Relaxed structures: AlN/In0.0625Al0.9375N on Al0.5625Ga0.4375N(0001)

Each layer is strained to the substrate's lattice, and an alloy is one quasirandom cell.

Bulk In0.0625Al0.9375N, strained in its (0001) plane (In0.0625Al0.9375N), relaxed in r2SCAN+rVV10:
{"group": "P3m1", "cell": {"a": 6.274, "c": 10.031}, "sites": [["Al", "1a", 0, 0, 0.6226], ["Al", "1c", "2/3", "1/3", 0.3721], ["Al", "1c", "2/3", "1/3", 0.873], ["Al", "3d", 0.0024, 0.5012, 0.1221], ["Al", "3d", 0.1685, 0.3369, 0.8688], ["Al", "3d", 0.1687, 0.3374, 0.3787], ["Al", "3d", 0.5009, 0.0018, 0.6238], ["In", "1a", 0, 0, 0.1253], ["N", "1a", 0, 0, 0.3366], ["N", "1a", 0, 0, 0.8142], ["N", "1c", "2/3", "1/3", 0.0649], ["N", "1c", "2/3", "1/3", 0.5621], ["N", "3d", 0.0012, 0.5006, 0.314], ["N", "3d", 0.168, 0.336, 0.5674], ["N", "3d", 0.1798, 0.3596, 0.0563], ["N", "3d", 0.5014, 0.0028, 0.8119]]}

A superlattice of the two layers (46 Al, 2 In and 48 N atoms), relaxed in r2SCAN:
96
Lattice="6.274 0 0 -3.137 5.4334 0 0 0 29.8597" pbc="T T T"
N 3.137 3.622 0.619
N 1.584 0.897 0.655
N 4.69 0.897 0.655
N 0 3.64 0.655
Al 0 1.811 1.187
Al 3.137 1.815 1.224
Al -1.572 4.526 1.224
Al 1.572 4.526 1.224
N 0 1.811 3.094
N 3.137 1.816 3.115
N -1.572 4.526 3.115
N 1.572 4.526 3.115
Al 1.565 0.907 3.676
Al 4.709 0.907 3.676
Al 0 3.619 3.676
Al 3.137 3.622 3.691
N 1.568 0.906 5.572
N 4.707 0.906 5.572
N 0 3.621 5.572
N 3.137 3.622 5.582
Al 0 1.811 6.145
Al 3.137 1.809 6.144
Al -1.567 4.529 6.144
Al 1.567 4.529 6.144
N 0 1.811 8.039
N 3.137 1.809 8.039
N -1.566 4.529 8.039
N 1.566 4.529 8.039
Al 1.567 0.906 8.612
Al 4.707 0.906 8.612
Al 0 3.621 8.612
Al 3.137 3.622 8.6
N 1.566 0.907 10.508
N 4.708 0.907 10.508
N 0 3.62 10.508
N 3.137 3.622 10.49
Al 0 1.811 11.09
Al 3.137 1.817 11.068
Al -1.574 4.525 11.068
Al 1.574 4.525 11.068
N 0 1.811 12.999
N 3.137 1.822 12.957
N -1.578 4.522 12.957
N 1.578 4.522 12.957
Al 1.588 0.894 13.53
Al 4.686 0.894 13.53
Al 0 3.645 13.53
Al 3.137 3.622 13.559
N 1.694 0.833 15.408
N 4.58 0.833 15.408
N 0 3.767 15.408
N 3.137 3.622 15.488
In 0 1.811 16.091
Al 3.137 1.799 16.06
Al -1.558 4.534 16.06
Al 1.558 4.534 16.06
N 3.137 1.805 17.984
N -1.563 4.531 17.984
N 1.563 4.531 17.984
N 0 1.811 18.211
Al 1.587 0.895 18.627
Al 4.687 0.895 18.627
Al 0 3.644 18.627
Al 3.137 3.622 18.562
N 1.581 0.898 20.518
N 4.693 0.898 20.518
N 0 3.637 20.518
N 3.137 3.622 20.466
Al 0 1.811 21.064
Al 3.137 1.821 21.077
Al -1.577 4.523 21.077
Al 1.577 4.523 21.077
N 0 1.811 22.985
N 3.137 1.826 22.962
N -1.582 4.52 22.962
N 1.582 4.52 22.962
Al 1.586 0.896 23.527
Al 4.689 0.896 23.527
Al 0 3.642 23.527
Al 3.137 3.622 23.569
N 1.693 0.834 25.406
N 4.581 0.834 25.406
N 0 3.766 25.406
N 3.137 3.622 25.491
In 0 1.811 26.091
Al 3.137 1.799 26.059
Al -1.558 4.534 26.059
Al 1.558 4.534 26.059
N 3.137 1.806 27.984
N -1.564 4.53 27.984
N 1.564 4.53 27.984
N 0 1.811 28.212
Al 1.589 0.894 28.625
Al 4.685 0.894 28.625
Al 0 3.646 28.625
Al 3.137 3.622 28.566

A superlattice of the two layers (47 Al, 1 In and 48 N atoms), relaxed in r2SCAN:
96
Lattice="6.274 0 0 -3.137 5.4334 0 0 0 29.8597" pbc="T T T"
N 0 1.811 0.616
N 3.137 1.815 0.634
N -1.572 4.526 0.634
N 1.572 4.526 0.634
Al 1.566 0.907 1.202
Al 4.708 0.907 1.202
Al 0 3.619 1.202
Al 3.137 3.622 1.215
N 1.568 0.906 3.104
N 4.706 0.906 3.104
N 0 3.621 3.104
N 3.137 3.622 3.111
Al 0 1.811 3.682
Al 3.137 1.81 3.681
Al -1.568 4.528 3.681
Al 1.568 4.528 3.681
N 0 1.811 5.583
N 3.137 1.811 5.582
N -1.568 4.528 5.582
N 1.568 4.528 5.582
Al 1.569 0.905 6.158
Al 4.705 0.905 6.158
Al 0 3.623 6.158
Al 3.137 3.622 6.156
N 1.568 0.906 8.059
N 4.706 0.906 8.059
N 0 3.622 8.059
N 3.137 3.622 8.058
Al 0 1.811 8.635
Al 3.137 1.811 8.635
Al -1.569 4.528 8.635
Al 1.569 4.528 8.635
N 0 1.811 10.537
N 3.137 1.811 10.537
N -1.568 4.528 10.537
N 1.568 4.528 10.537
Al 1.568 0.906 11.112
Al 4.706 0.906 11.112
Al 0 3.622 11.112
Al 3.137 3.622 11.114
N 1.568 0.906 13.014
N 4.706 0.906 13.014
N 0 3.622 13.014
N 3.137 3.622 13.015
Al 0 1.811 13.59
Al 3.137 1.81 13.589
Al -1.568 4.528 13.589
Al 1.568 4.528 13.589
N 0 1.811 15.491
N 3.137 1.81 15.49
N -1.567 4.529 15.49
N 1.567 4.529 15.49
Al 1.567 0.906 16.067
Al 4.707 0.906 16.067
Al 0 3.621 16.067
Al 3.137 3.622 16.059
N 1.566 0.907 17.97
N 4.708 0.907 17.97
N 0 3.62 17.97
N 3.137 3.622 17.953
Al 3.137 1.817 18.536
Al -1.573 4.525 18.536
Al 1.573 4.525 18.536
Al 0 1.811 18.556
N 3.137 1.822 20.432
N -1.578 4.523 20.432
N 1.578 4.523 20.432
N 0 1.811 20.473
Al 1.588 0.894 21.01
Al 4.686 0.894 21.01
Al 0 3.644 21.01
Al 3.137 3.622 21.038
N 1.693 0.834 22.895
N 4.581 0.834 22.895
N 0 3.766 22.895
N 3.137 3.622 22.973
In 0 1.811 23.585
Al 3.137 1.8 23.551
Al -1.559 4.534 23.551
Al 1.559 4.534 23.551
N 3.137 1.806 25.482
N -1.564 4.53 25.482
N 1.564 4.53 25.482
N 0 1.811 25.711
Al 1.589 0.894 26.127
Al 4.685 0.894 26.127
Al 0 3.645 26.127
Al 3.137 3.622 26.07
N 1.583 0.897 28.023
N 4.691 0.897 28.023
N 0 3.639 28.023
N 3.137 3.622 27.987
Al 0 1.811 28.562
Al 3.137 1.815 28.597
Al -1.571 4.526 28.597
Al 1.571 4.526 28.597
